Relaxed surfaces of YRuO3 (Pnma)

Miller indices refer to the conventional cell with roughly a = 5.8 Å, b = 7.5 Å, c = 5.1 Å. A slab's termination, or an adsorbate's site, needn't be the most stable one. Unless it was free, the lattice is the bulk crystal's, which may come from another functional.

A (031) slab (60 O, 20 Ru and 20 Y atoms), relaxed in r2SCAN with the first 36 atoms held:
100
Lattice="5.897 0 0 0 17.223 0 0 0 26.0669" pbc="T T F"
O 1.842 0.619 11.033
Ru 0 1.635 11.027
O 4.055 2.65 11.021
O 1.107 9.231 11.033
Ru 2.948 10.246 11.027
O 4.79 11.262 11.021
O 3.3 5.384 11.297
O 5.545 13.995 11.297
O 4.055 8.555 11.36
O 4.79 17.167 11.36
Y 5.42 4.628 11.663
Y 3.426 13.239 11.663
Ru 0 7.921 12.153
Ru 2.948 16.532 12.153
Y 2.471 2.602 12.643
Y 0.477 11.214 12.643
O 1.842 7.286 12.946
O 1.107 15.898 12.946
O 0.352 1.846 13.009
O 2.597 10.457 13.009
O 1.107 4.579 13.284
Ru 2.948 5.595 13.279
O 4.79 6.611 13.273
O 1.842 13.191 13.284
Ru 0 14.207 13.279
O 4.055 15.222 13.273
O 3.3 0.733 13.548
O 5.545 9.344 13.548
O 4.055 3.904 13.611
O 4.79 12.515 13.611
Y 3.426 8.588 13.914
Y 5.42 17.199 13.914
Ru 0 3.269 14.404
Ru 2.948 11.881 14.404
Y 0.477 6.562 14.894
Y 2.471 15.174 14.894
Ru 2.768 8.426 8.033
Ru 0.18 17.037 8.032
O 4.373 7.597 8.219
O 0.959 8.13 8.226
O 4.472 16.208 8.219
O 1.989 16.742 8.226
O 2.684 2.637 8.423
O 0.264 11.249 8.423
Y 0.668 3.516 8.516
Y 2.28 12.127 8.516
O 1.808 5.484 8.796
Ru 5.839 6.498 8.812
O 1.14 14.095 8.796
Ru 3.006 15.109 8.811
O 5.643 1.473 8.946
O 3.202 10.084 8.946
O 4.856 4.694 9.242
O 3.989 13.306 9.242
Y 3.442 0.914 9.472
Y 5.403 9.525 9.472
Ru 3.017 4.056 9.822
Ru 5.829 12.667 9.822
Y 2.427 7.2 10.504
Y 0.522 15.811 10.504
O 1.194 3.406 10.681
O 1.755 12.017 10.681
O 0.318 6.518 10.784
O 2.631 15.129 10.784
O 1.815 2.69 15.197
O 1.133 11.301 15.196
O 2.597 5.79 15.291
O 0.351 14.402 15.291
Ru 2.954 0.987 15.51
O 4.779 1.963 15.524
O 1.783 8.58 15.531
Ru 5.892 9.598 15.511
O 4.066 10.574 15.525
O 1.165 17.191 15.531
O 5.488 4.691 15.686
O 3.358 13.303 15.685
O 4.696 7.858 15.829
O 4.149 16.47 15.829
Y 3.354 3.893 16.472
Y 5.49 12.505 16.47
Ru 2.869 7.235 16.718
Ru 0.079 15.847 16.718
Y 0.531 1.953 17.17
Y 2.417 10.564 17.17
O 1.021 6.706 17.406
O 1.927 15.318 17.406
O 2.707 1.421 17.458
O 0.241 10.031 17.459
O 1.576 3.964 17.78
Ru 0.009 4.998 17.802
O 4.166 6.019 17.766
O 1.372 12.575 17.778
Ru 2.939 13.61 17.801
O 4.678 14.632 17.766
Y 5.268 8.132 17.988
O 3.926 12.005 18.049
Y 3.577 16.745 17.987
O 5.678 0.094 18.064
O 4.919 3.393 18.051
O 3.167 8.706 18.064

A (111) slab (36 O, 12 Ru and 12 Y atoms, net moment 2 μB), relaxed in r2SCAN with the first 23 atoms held:
60
Lattice="7.8407 0 0 3.4056 8.4506 0 0 0 26.1065" pbc="T T F"
O 8.622 6.176 11.101
O 2.504 0.915 11.2
O 9.064 3.336 11.554
O 6.366 4.729 11.994
Y 6.607 7.348 11.966
Y 10.307 7.233 12.189
O 5.216 0.281 12.424
O 4.256 2.871 12.454
Ru 4.435 4.876 12.661
Ru 8.355 4.876 12.661
O 8.089 1.021 12.898
O 4.614 6.881 12.868
Y 6.403 2.519 13.133
O 2.504 5.023 13.328
Y 2.263 2.403 13.356
O 7.647 6.415 13.768
O 2.961 0.386 14.122
O 8.089 3.575 14.221
Ru 4.435 8.208 14.387
Ru 8.355 8.208 14.387
O 5.216 4.389 14.552
O 10.345 7.578 14.651
O 5.658 1.549 15.005
O 4.259 7.981 7.876
O 9.915 6.193 8.585
Y 6.949 0.734 8.692
Y 2.595 0.659 8.928
O 0.929 2.115 8.889
O 7.6 4.663 8.974
O 4.815 0.169 9.175
Ru 8.028 6.54 9.184
Ru 3.973 6.56 9.151
O 3.813 2.775 9.267
Y 1.916 4.063 9.59
O 6.003 6.858 9.784
Y 5.68 4.213 9.938
O 11.1 8.193 10.411
O 6.473 2.182 10.503
O 3.7 5.305 10.701
Ru 4.507 1.544 10.863
Ru 8.425 1.538 10.924
O 2.932 2.967 15.528
Y 3.202 5.518 15.469
Y 6.847 5.38 15.626
O 5.229 6.957 15.803
O 0.836 1.115 15.883
Ru 8.739 3.119 16.133
Ru 4.972 3.089 16.204
O 9.004 5.102 16.285
O 8.085 7.713 16.323
Y 3.027 0.767 16.609
Y 6.669 0.619 16.792
O 6.928 3.107 16.783
O 4.451 4.713 17.19
O 2.876 7.002 17.49
O 4.814 1.671 17.551
Ru 8.718 6.428 17.707
Ru 4.959 6.56 17.745
O 6.86 5.919 17.927
O 5.361 8.269 18.275

A (012) slab (60 O, 20 Ru and 20 Y atoms, net moment 4 μB), relaxed in r2SCAN:
100
Lattice="5.897 0 0 0 15.8726 0 0 0 27.7419" pbc="T T F"
O 4.714 15.551 7.79
O 2.198 1.448 8.081
O 0.346 5.367 8.21
Ru 0.273 7.156 8.345
Y 5.412 13.398 8.294
O 1.1 11.924 8.358
O 5.749 9.101 8.485
O 4.765 2.682 8.748
Ru 3.075 15.644 8.769
Y 0.183 1.047 8.888
O 4.201 11.474 8.872
O 1.294 14.738 9.189
O 2.033 7.354 9.305
Y 3.578 8.979 9.319
Ru 3.023 2.424 9.561
Ru 0.044 10.728 9.574
O 3.194 4.483 9.732
O 4.009 14.133 9.882
Y 5.427 4.442 9.999
O 4.68 7.003 9.977
Y 2.488 12.485 10.045
O 1.872 10.029 10.296
O 1.117 2.684 10.564
Ru 2.916 6.169 10.71
O 5.553 0.311 10.914
O 0.313 12.177 10.873
Ru 0.029 14.222 10.877
O 4.842 9.69 11.057
Y 0.482 8.014 11.202
O 3.987 2.417 11.37
O 1.021 5.53 11.435
Y 3.459 0.024 11.763
O 2.615 7.816 11.942
O 1.836 14.315 11.882
Ru 2.961 9.814 12.037
O 3.288 11.807 12.045
Ru 5.857 1.871 12.099
O 3.96 5.317 12.26
Y 2.442 3.686 12.434
O 4.787 14.065 12.619
O 1.799 1.146 12.828
Y 5.414 11.548 12.839
O 1.125 9.943 13.032
Ru 5.847 5.382 13.177
O 5.532 7.409 13.156
O 0.319 3.422 13.289
Ru 2.938 13.351 13.312
O 4.759 0.926 13.564
O 4.048 9.692 13.734
Y 0.464 15.206 13.812
Y 3.403 7.076 13.901
O 1.096 12.663 14.005
O 1.801 5.501 14.168
Ru 5.882 8.966 14.421
O 3.252 3 14.459
Ru 2.901 1.04 14.561
O 2.59 14.898 14.583
O 4.065 12.399 14.735
O 4.724 5.259 14.9
Y 2.47 10.809 14.928
O 1.818 8.219 15.114
Y 5.372 2.753 15.317
O 1.019 1.12 15.466
Ru 2.881 4.56 15.652
O 0.344 10.502 15.688
Ru 0.014 12.503 15.718
O 4.742 7.955 15.782
O 5.583 14.517 15.799
Y 0.459 6.394 15.963
O 3.988 0.889 16.304
O 0.982 4.063 16.359
Y 3.438 14.256 16.54
O 1.899 12.592 16.691
O 2.578 6.138 16.818
Ru 2.955 8.088 16.81
O 3.321 10.066 16.841
Ru 0.001 0.241 17.026
O 3.993 3.719 17.167
O 4.855 12.268 17.453
Y 5.462 9.865 17.733
Y 2.522 1.964 17.781
O 1.08 8.193 17.815
O 1.743 15.294 17.751
O 0.187 1.959 17.947
Ru 0.086 3.898 18.164
Ru 3.011 11.571 18.172
O 4.194 7.662 18.448
O 5.027 14.926 18.444
Y 0.65 13.253 18.485
Y 3.067 5.349 18.842
Ru 0.116 6.71 18.931
O 1.206 10.838 18.937
O 1.843 3.667 19.055
O 2.773 13.203 19.304
O 4.051 10.39 19.395
Ru 3.281 15.108 19.39
O 3.333 1.041 19.541
O 5.151 5.08 19.535
Y 2.44 8.956 19.46
O 1.784 6.802 19.906

A (102) slab (60 O, 20 Ru and 20 Y atoms, net moment 0.1 μB), relaxed in r2SCAN:
100
Lattice="7.5039 0 0 0 12.8763 0 0 0 27.2104" pbc="T T F"
Ru 3.872 2.393 8.055
Y 5.607 9.268 8.098
O 5.637 1.847 8.158
O 3.12 4.02 8.289
O 7.158 10.844 8.375
O 5.631 5.465 8.5
O 4.197 10.937 8.482
Y 5.831 12.595 8.746
Ru 3.664 5.806 8.913
O 0.253 3.877 8.968
Ru 7.474 5.828 9.015
O 7.011 7.869 9.032
O 4.221 7.829 9.064
O 3.299 0.873 9.165
O 0.448 0.643 9.345
O 1.803 6.275 9.271
O 1.888 9.634 9.325
Y 1.953 11.854 9.273
Y 5.748 3.542 9.842
Y 1.606 2.59 9.993
Ru 0.084 9.546 10.041
Ru 3.684 9.543 10.059
O 4.249 5.386 10.803
O 5.632 9.532 10.775
O 5.654 12.715 10.845
Y 5.595 7.242 10.899
O 7.129 5.57 10.956
O 3.287 11.267 11.141
Ru 3.732 0.466 11.197
O 0.462 11.212 11.186
Ru 0.048 0.371 11.33
O 7.081 2.433 11.343
O 4.227 2.466 11.282
Y 1.861 6.477 11.544
O 1.877 4.17 11.61
O 3.32 8.198 11.626
O 0.472 8.259 11.649
O 1.878 1.04 11.714
Ru 3.754 4.109 12.337
Ru 0.011 4.144 12.403
Y 5.621 11.083 12.412
Y 1.896 10.098 12.508
O 5.627 4.089 13.137
O 5.626 7.314 13.13
O 4.185 0.062 13.209
Y 5.64 1.803 13.248
O 7.089 0.064 13.296
O 3.298 5.813 13.438
O 0.424 5.832 13.508
Ru 3.748 7.873 13.604
Ru 7.5 7.897 13.606
O 4.175 9.936 13.704
O 7.048 9.957 13.773
O 3.339 2.826 13.913
Y 1.894 1.083 13.952
O 0.437 2.83 14.004
O 1.874 8.455 14.08
O 1.875 11.677 14.074
Y 5.647 5.671 14.701
Y 1.873 4.689 14.796
Ru 3.762 11.624 14.809
Ru 0.001 11.658 14.873
O 5.634 1.857 15.493
O 4.223 7.508 15.561
O 7.073 7.574 15.586
O 5.629 11.6 15.602
Y 5.609 9.291 15.666
O 0.481 0.43 15.919
O 3.331 0.458 15.87
Ru 3.799 2.522 15.877
Ru 7.483 2.426 16.004
O 4.211 4.558 16.022
O 7.036 4.499 16.069
Y 1.841 8.527 16.311
O 3.378 10.196 16.255
O 1.896 3.049 16.363
O 1.878 6.236 16.435
O 0.505 10.391 16.413
Y 5.349 0.3 17.218
Ru 3.834 6.222 17.17
Ru 7.435 6.225 17.15
Y 1.992 12.224 17.368
O 4.197 2.251 17.864
Y 5.702 3.916 17.938
O 5.639 6.134 17.885
O 5.551 9.486 17.937
O 7.047 2.019 18.029
O 0.466 7.938 18.147
O 3.256 7.899 18.178
Ru 3.719 9.938 18.197
O 4.001 11.89 18.245
Ru 7.412 9.961 18.298
Y 2.08 3.175 18.465
O 0.444 4.829 18.727
O 1.878 10.302 18.715
O 3.407 4.924 18.839
O 6.872 11.74 18.921
O 1.874 1.049 19.044
Y 1.854 6.5 19.113
Ru 0.108 0.496 19.15

A (130) slab (60 O, 20 Ru and 20 Y atoms), relaxed in r2SCAN with the first 37 atoms held:
100
Lattice="5.1674 0 0 0 19.2166 0 0 0 26.7408" pbc="T T F"
O 1.91 11.698 11.428
Y 2.417 2.205 11.477
O 3.5 15.67 11.55
O 1.667 6.737 11.837
Ru 0 7.927 11.866
O 3.5 9.117 11.896
Ru 2.584 17.536 11.866
O 1.667 0.185 12.183
O 3.257 4.157 12.305
Y 2.75 13.649 12.255
Y 0.167 4.92 12.628
O 0.673 14.413 12.579
O 4.251 18.384 12.701
Ru 0 1.033 13.018
O 0.917 9.452 12.988
Ru 2.584 10.642 13.018
O 4.251 11.832 13.047
O 0.917 2.9 13.334
Y 5.001 16.364 13.407
O 4.494 6.871 13.456
O 1.91 17.127 13.731
Y 2.417 7.634 13.78
O 3.5 1.882 13.852
O 1.667 12.166 14.139
Ru 2.584 3.748 14.169
Ru 0 13.356 14.169
O 3.5 14.546 14.199
O 1.667 5.614 14.485
O 3.257 9.585 14.607
Y 2.75 19.078 14.558
O 0.673 0.625 14.882
Y 0.167 10.349 14.931
O 4.251 4.596 15.004
Ru 0 6.462 15.32
O 0.917 14.881 15.291
Ru 2.584 16.071 15.32
O 4.251 17.26 15.35
O 2.908 12.815 7.711
O 0.455 3.712 7.812
Y 2.377 2.72 7.987
O 4.348 7.673 8.216
Ru 2.833 19.021 8.206
O 4.211 1.183 8.346
Y 4.943 13.2 8.267
O 1.392 17.769 8.36
Ru 5.058 9.431 8.537
Y 5.057 5.652 8.841
O 4.521 15.286 8.819
O 0.696 11.274 8.852
O 1.936 6.242 9.109
O 3.367 10.297 9.332
Y 2.498 16.017 9.314
O 3.418 3.855 9.439
O 1.639 1.376 9.523
Ru 5.09 2.592 9.461
Ru 2.47 12.085 9.457
O 1.621 13.983 9.841
Y 2.796 8.155 9.94
O 3.399 17.972 10.062
Y 0.279 18.727 10.219
O 0.724 8.965 10.271
O 4.187 12.97 10.4
O 0.864 4.032 10.633
Ru 2.54 5.235 10.721
Ru 0 14.842 10.704
O 4.231 6.379 10.786
O 0.923 16.702 11.015
O 4.516 1.493 11.115
Y 5 10.937 11.12
O 0.902 8.337 15.633
Y 4.933 2.543 15.71
O 4.475 12.287 15.751
O 1.852 3.306 15.986
Y 2.398 13.055 16.037
O 3.507 7.359 16.163
O 3.511 0.775 16.514
O 1.654 17.482 16.472
Ru 0.003 18.734 16.544
Ru 2.552 9.23 16.578
O 1.561 11.02 16.673
Y 2.795 5.275 16.83
O 3.322 14.99 16.883
O 0.776 6.051 17.173
O 4.259 10.017 17.296
Y 0.195 15.732 17.264
O 3.949 3.405 17.542
Ru 2.328 2.152 17.627
Ru 5.043 11.884 17.647
O 1.083 0.653 17.755
O 0.948 13.598 17.761
Y 4.961 7.957 17.889
O 1.887 8.658 18.195
O 4.52 17.646 18.159
Y 2.449 18.04 18.35
O 1.401 3.449 18.629
Ru 0.028 4.702 18.597
O 3.656 12.768 18.584
O 3.861 6.093 18.693
Ru 2.646 14.325 18.797
O 1.783 16.053 18.999

A (120) slab (48 O, 16 Ru and 16 Y atoms), relaxed in r2SCAN:
80
Lattice="5.1674 0 0 0 13.9788 0 0 0 27.6185" pbc="T T F"
O 4.407 1.4 7.854
O 3.302 6.103 8.157
O 1.249 8.782 8.159
Y 5.097 13.307 8.233
Ru 0.069 3.036 8.302
Ru 5.034 10.061 8.428
O 3.683 11.452 8.42
O 2.001 13.805 8.435
Y 0.182 6.834 8.69
O 0.94 4.705 8.786
O 3.576 3.627 9.438
O 4.216 8.576 9.53
O 0.968 11.447 9.546
Y 2.801 1.521 9.69
Ru 2.643 5.392 9.711
Ru 2.628 12.505 9.845
O 0.778 2.22 10.131
Y 2.279 9.291 10.156
O 4.292 13.658 10.179
O 1.71 7.118 10.434
O 4.287 6.063 10.756
O 3.252 11.121 11.179
Y 5.038 3.976 11.285
Ru 5.096 7.91 11.343
O 1.684 13.725 11.295
Ru 0.036 0.953 11.538
O 1.981 4.662 11.536
Y 0.147 11.857 11.734
O 3.516 2.058 11.77
O 0.84 9.73 12.004
O 3.4 8.642 12.333
Y 2.717 6.52 12.66
O 0.912 2.28 12.878
O 4.484 13.622 12.897
Ru 2.549 10.446 12.965
Ru 2.594 3.421 13.051
O 0.653 7.188 13.129
O 4.242 4.606 13.273
Y 2.406 0.361 13.393
O 1.65 12.216 13.703
O 4.234 11.12 13.915
Y 4.989 8.996 14.225
O 1.658 4.751 14.345
O 3.236 2.169 14.49
Ru 0.01 5.936 14.567
O 3.495 7.077 14.74
O 1.9 9.714 14.721
Ru 5.132 12.89 14.653
Y 0.133 2.837 14.958
O 0.816 0.715 15.285
O 3.424 13.606 15.614
O 0.933 7.299 15.849
Y 2.731 11.479 15.884
O 4.565 4.695 16.083
Ru 2.62 8.404 16.08
Ru 2.513 1.447 16.275
Y 2.454 5.382 16.333
O 4.268 9.611 16.323
O 0.669 12.214 16.439
O 1.703 3.294 16.863
O 4.294 2.239 17.185
O 1.709 9.678 17.439
Y 4.862 0.066 17.462
O 3.362 7.137 17.487
Ru 0.045 10.831 17.773
Ru 0.059 3.965 17.907
Y 0.217 7.836 17.929
O 1.632 0.781 18.088
O 3.552 11.889 18.072
O 0.992 5.73 18.18
O 3.524 4.652 18.832
Y 2.766 2.524 18.928
O 4.585 9.531 19.184
O 1.099 11.884 19.199
Ru 2.451 13.275 19.19
Ru 2.653 6.321 19.316
Y 2.513 10.029 19.386
O 3.833 0.575 19.459
O 0.719 3.255 19.462
O 1.823 7.957 19.765

A (121) slab with H added as an adsorbate (1 H, 36 O, 12 Ru and 12 Y atoms, net moment 1 μB), relaxed in r2SCAN with the first 19 atoms held:
61
Lattice="7.8407 0 0 -1.0295 10.804 0 0 0 23.0164" pbc="T T F"
O 3.988 1.636 6.545
O 6.882 9.1 6.47
O 0.011 3.307 6.669
O 4.162 6.908 6.746
O 2.1 5.058 6.972
Y 2.147 2.735 7.231
Y 5.89 2.705 7.422
Ru -0.471 10.579 7.406
Ru 4.447 0.003 7.534
O 6.456 0.57 7.556
Ru 0.224 5.071 7.572
Ru 4.011 5.21 7.593
O 1.548 9.988 7.709
Y 2.306 7.844 7.814
Y 5.943 7.71 7.885
O 6.032 5.113 8.087
O 0.283 6.998 8.357
O 4.201 9.045 8.526
O 3.763 3.487 8.608
O 1.201 1.319 8.634
O 3.19 6.408 9.245
O 0.819 4.164 9.272
O -0.744 9.442 9.332
O 4.259 0.596 9.417
O 6.402 2.556 9.585
Y 6.429 0.059 9.871
Y 1.188 10.665 10.059
Ru 4.46 2.409 10.238
Ru 0.07 7.842 10.243
Ru 0.539 2.407 10.274
O 5.943 7.092 10.272
Ru 3.998 7.887 10.297
O 2.038 8.629 10.344
Y 6.687 4.987 10.39
Y 2.501 4.828 10.606
O 2.53 2.209 10.922
O 4.655 4.232 11.06
O 0.846 6.239 11.185
O 0.27 0.658 11.272
O 4.855 9.315 11.379
O 5.206 1.297 11.791
O -0.138 3.528 11.872
O 3.787 6.697 11.987
O -0.119 8.665 12.138
Y 1.988 7.933 12.633
Y 5.782 7.786 12.716
Ru 3.916 10.315 12.833
O 2.494 4.297 12.883
Ru 4.489 4.863 12.947
O 6.374 5.641 12.856
O 1.939 10.493 12.915
Ru -0.105 10.6 12.954
Y 3.056 2.145 13.084
Ru 0.537 5.055 13.086
Y 6.75 2.016 13.215
O 5.853 10.453 13.542
O 1.06 1.594 13.821
O 4.941 3.179 13.904
O 1.031 6.55 14.028
O 3.864 8.519 13.997
H 3.884 8.808 14.914

A (121) slab with H added as an adsorbate (1 H, 36 O, 12 Ru and 12 Y atoms, net moment 5 μB), relaxed in r2SCAN with the first 19 atoms held:
61
Lattice="7.8407 0 0 -1.0295 10.804 0 0 0 23.0164" pbc="T T F"
O 3.988 1.636 6.545
O 6.882 9.1 6.47
O 0.011 3.307 6.669
O 4.162 6.908 6.746
O 2.1 5.058 6.972
Y 2.147 2.735 7.231
Y 5.89 2.705 7.422
Ru -0.471 10.579 7.406
Ru 4.447 0.003 7.534
O 6.456 0.57 7.556
Ru 0.224 5.071 7.572
Ru 4.011 5.21 7.593
O 1.548 9.988 7.709
Y 2.306 7.844 7.814
Y 5.943 7.71 7.885
O 6.032 5.113 8.087
O 0.283 6.998 8.357
O 4.201 9.045 8.526
O 3.763 3.487 8.608
O 1.187 1.318 8.64
O 3.129 6.305 9.219
O 0.82 4.186 9.253
O -0.743 9.448 9.344
O 4.232 0.593 9.431
O 6.376 2.559 9.572
Y 6.396 0.025 9.836
Y 1.189 10.659 10.113
Ru 0.504 2.448 10.202
O 5.853 7.085 10.24
Ru 0.004 7.811 10.24
Ru 3.913 7.812 10.25
Ru 4.433 2.422 10.269
O 1.976 8.547 10.257
Y 6.632 4.992 10.427
Y 2.452 4.808 10.699
O 2.467 2.265 10.916
O 4.633 4.206 11.12
O 0.736 6.199 11.185
O 0.163 0.775 11.256
O 4.686 9.315 11.292
O -0.128 3.521 11.853
O 5.085 1.335 11.956
O 3.593 6.557 11.962
O -0.28 8.61 12.194
O 1.851 10.459 12.433
Y 1.898 7.901 12.625
Y 5.526 7.764 12.671
O 6.328 5.672 12.812
Y 3.026 2.096 13.028
O 2.419 4.204 13.044
Ru 4.406 4.88 12.954
Ru 3.852 10.373 12.968
Y 6.916 1.904 13.113
Ru 0.484 5.049 13.119
Ru -0.124 10.404 13.073
O 5.774 10.455 13.574
O 3.683 8.665 13.784
O 1.142 1.361 13.885
O 5.046 3.079 14.068
O 1.003 6.514 14.066
H 5.073 3.372 14.985

A (121) slab with H added as an adsorbate (1 H, 36 O, 12 Ru and 12 Y atoms, net moment 3 μB), relaxed in r2SCAN with the first 19 atoms held:
61
Lattice="7.8407 0 0 -1.0295 10.804 0 0 0 23.0164" pbc="T T F"
O 3.988 1.636 6.545
O 6.882 9.1 6.47
O 0.011 3.307 6.669
O 4.162 6.908 6.746
O 2.1 5.058 6.972
Y 2.147 2.735 7.231
Y 5.89 2.705 7.422
Ru -0.471 10.579 7.406
Ru 4.447 0.003 7.534
O 6.456 0.57 7.556
Ru 0.224 5.071 7.572
Ru 4.011 5.21 7.593
O 1.548 9.988 7.709
Y 2.306 7.844 7.814
Y 5.943 7.71 7.885
O 6.032 5.113 8.087
O 0.283 6.998 8.357
O 4.201 9.045 8.526
O 3.763 3.487 8.608
O 1.196 1.31 8.648
O 0.838 4.165 9.24
O 3.138 6.326 9.215
O 4.226 0.581 9.419
O -0.734 9.439 9.366
O 6.37 2.553 9.581
Y 6.408 0.007 9.87
Y 1.165 10.643 10.145
Ru 0.51 2.433 10.212
Ru 4.427 2.392 10.228
O 5.871 7.062 10.242
Ru 0.017 7.803 10.269
Ru 3.932 7.813 10.272
O 1.993 8.557 10.326
Y 6.651 4.978 10.396
Y 2.471 4.814 10.66
O 2.495 2.258 10.898
O 4.634 4.201 11.078
O 0.753 6.17 11.182
O 0.187 0.778 11.277
O 4.743 9.279 11.324
O 5.083 1.264 11.841
O -0.145 3.49 11.855
O 3.648 6.548 11.982
O -0.248 8.548 12.2
O 1.814 10.476 12.555
Y 5.554 7.745 12.734
Y 1.944 7.879 12.678
O 6.312 5.595 12.874
Ru 3.848 10.335 12.945
Y 3.117 2.096 13.023
O 2.445 4.201 12.957
Ru 4.44 4.799 12.961
Y 6.714 1.951 13.116
Ru 0.486 5.013 13.106
Ru -0.155 10.366 13.096
O 5.791 10.459 13.544
O 3.737 8.615 13.818
O 4.95 3.08 13.885
O 1.094 1.484 14.1
O 1.01 6.46 14.067
H 1.099 1.324 15.049

A (121) slab with H added as an adsorbate (1 H, 36 O, 12 Ru and 12 Y atoms, net moment 1 μB), relaxed in r2SCAN with the first 19 atoms held:
61
Lattice="7.8407 0 0 -1.0295 10.804 0 0 0 23.0164" pbc="T T F"
O 3.988 1.636 6.545
O 6.882 9.1 6.47
O 0.011 3.307 6.669
O 4.162 6.908 6.746
O 2.1 5.058 6.972
Y 2.147 2.735 7.231
Y 5.89 2.705 7.422
Ru -0.471 10.579 7.406
Ru 4.447 0.003 7.534
O 6.456 0.57 7.556
Ru 0.224 5.071 7.572
Ru 4.011 5.21 7.593
O 1.548 9.988 7.709
Y 2.306 7.844 7.814
Y 5.943 7.71 7.885
O 6.032 5.113 8.087
O 0.283 6.998 8.357
O 4.201 9.045 8.526
O 3.763 3.487 8.608
O 1.201 1.324 8.647
O 3.134 6.304 9.211
O 0.796 4.151 9.269
O -0.761 9.428 9.322
O 4.246 0.609 9.426
O 6.375 2.534 9.595
Y 6.397 0.001 9.858
Y 1.205 10.639 10.085
Ru -0.004 7.815 10.247
Ru 3.912 7.801 10.239
O 1.974 8.532 10.226
Ru 0.517 2.416 10.261
Ru 4.441 2.42 10.257
O 5.847 7.108 10.256
Y 6.646 4.998 10.429
Y 2.456 4.804 10.69
O 2.506 2.301 10.927
O 4.628 4.24 11.079
O 0.245 0.669 11.232
O 0.754 6.205 11.18
O 4.602 9.351 11.326
O 5.141 1.349 11.89
O -0.171 3.509 11.877
O 3.636 6.607 11.984
O -0.286 8.643 12.137
O 1.82 10.487 12.369
Y 1.901 7.948 12.61
Y 5.528 7.818 12.687
O 6.301 5.68 12.783
Ru -0.21 10.561 12.927
O 2.427 4.259 12.971
Ru 4.43 4.857 12.972
Ru 3.841 10.456 12.975
Y 3.03 2.102 13.111
Ru 0.484 5.069 13.106
Y 6.723 2.089 13.302
O 5.768 10.55 13.539
O 1.041 1.503 13.825
O 3.676 8.749 13.781
O 4.918 3.247 13.945
O 0.974 6.556 14.028
H 4.441 0.567 14.266

A (121) slab with H added as an adsorbate (1 H, 36 O, 12 Ru and 12 Y atoms, net moment 3 μB), relaxed in r2SCAN with the first 19 atoms held:
61
Lattice="7.8407 0 0 -1.0295 10.804 0 0 0 23.0164" pbc="T T F"
O 3.988 1.636 6.545
O 6.882 9.1 6.47
O 0.011 3.307 6.669
O 4.162 6.908 6.746
O 2.1 5.058 6.972
Y 2.147 2.735 7.231
Y 5.89 2.705 7.422
Ru -0.471 10.579 7.406
Ru 4.447 0.003 7.534
O 6.456 0.57 7.556
Ru 0.224 5.071 7.572
Ru 4.011 5.21 7.593
O 1.548 9.988 7.709
Y 2.306 7.844 7.814
Y 5.943 7.71 7.885
O 6.032 5.113 8.087
O 0.283 6.998 8.357
O 4.201 9.045 8.526
O 3.763 3.487 8.608
O 1.209 1.321 8.647
O 3.135 6.317 9.214
O 0.795 4.155 9.27
O -0.765 9.42 9.327
O 4.237 0.61 9.435
O 6.366 2.527 9.589
Y 6.4 0.012 9.845
Y 1.193 10.644 10.095
Ru 0.509 2.414 10.255
Ru 4.425 2.43 10.264
O 5.849 7.059 10.312
Ru -0.018 7.81 10.264
Ru 3.915 7.819 10.259
O 1.971 8.546 10.255
Y 6.639 4.956 10.38
Y 2.443 4.84 10.69
O 2.489 2.351 10.939
O 4.614 4.252 11.086
O 0.246 0.663 11.229
O 0.712 6.192 11.213
O 4.694 9.316 11.309
O -0.246 3.478 11.843
O 5.076 1.36 11.926
O 3.582 6.594 11.967
O -0.328 8.618 12.183
O 1.778 10.493 12.416
Y 1.869 7.957 12.588
Y 5.48 7.734 12.688
Ru 3.809 10.433 12.922
O 2.32 4.326 13.023
Ru 4.379 4.811 12.982
O 6.314 5.558 13.016
Ru -0.267 10.572 12.95
Y 2.961 2.157 13.114
Ru 0.386 4.995 13.12
Y 6.681 2.151 13.329
O 5.705 10.625 13.559
O 3.654 8.715 13.756
O 0.998 1.513 13.857
O 4.821 3.141 14.034
O 0.947 6.661 14.201
H 1.199 6.471 15.107

A (121) slab with H added as an adsorbate (1 H, 36 O, 12 Ru and 12 Y atoms, net moment 1 μB), relaxed in r2SCAN with the first 19 atoms held:
61
Lattice="7.8407 0 0 -1.0295 10.804 0 0 0 23.0164" pbc="T T F"
O 3.988 1.636 6.545
O 6.882 9.1 6.47
O 0.011 3.307 6.669
O 4.162 6.908 6.746
O 2.1 5.058 6.972
Y 2.147 2.735 7.231
Y 5.89 2.705 7.422
Ru -0.471 10.579 7.406
Ru 4.447 0.003 7.534
O 6.456 0.57 7.556
Ru 0.224 5.071 7.572
Ru 4.011 5.21 7.593
O 1.548 9.988 7.709
Y 2.306 7.844 7.814
Y 5.943 7.71 7.885
O 6.032 5.113 8.087
O 0.283 6.998 8.357
O 4.201 9.045 8.526
O 3.763 3.487 8.608
O 1.188 1.315 8.639
O 0.843 4.181 9.235
O 3.134 6.303 9.216
O -0.749 9.441 9.335
O 4.241 0.593 9.436
O 6.379 2.554 9.574
Y 6.406 0.015 9.835
Y 1.19 10.652 10.116
Ru 0.517 2.456 10.195
O 5.847 7.083 10.246
Ru -0.004 7.81 10.244
Ru 4.44 2.423 10.265
Ru 3.907 7.815 10.251
O 1.968 8.545 10.251
Y 6.639 4.995 10.432
Y 2.465 4.813 10.707
O 2.488 2.293 10.909
O 4.649 4.208 11.107
O 0.741 6.204 11.176
O 0.173 0.772 11.25
O 4.675 9.318 11.3
O -0.105 3.524 11.843
O 5.082 1.336 11.971
O 3.579 6.557 11.968
O -0.305 8.634 12.168
O 1.839 10.47 12.4
Y 1.888 7.914 12.62
Y 5.514 7.726 12.669
O 6.34 5.661 12.79
Y 3.039 2.087 13.036
Ru 4.399 4.873 12.964
Ru 3.862 10.377 12.973
Y 6.926 1.924 13.107
O 2.412 4.198 13.073
Ru 0.5 5.046 13.121
Ru -0.142 10.401 13.087
O 5.774 10.489 13.649
O 3.68 8.677 13.772
O 1.146 1.35 13.881
O 5.055 3.083 14.076
O 0.992 6.527 14.055
H 5.091 3.372 14.993
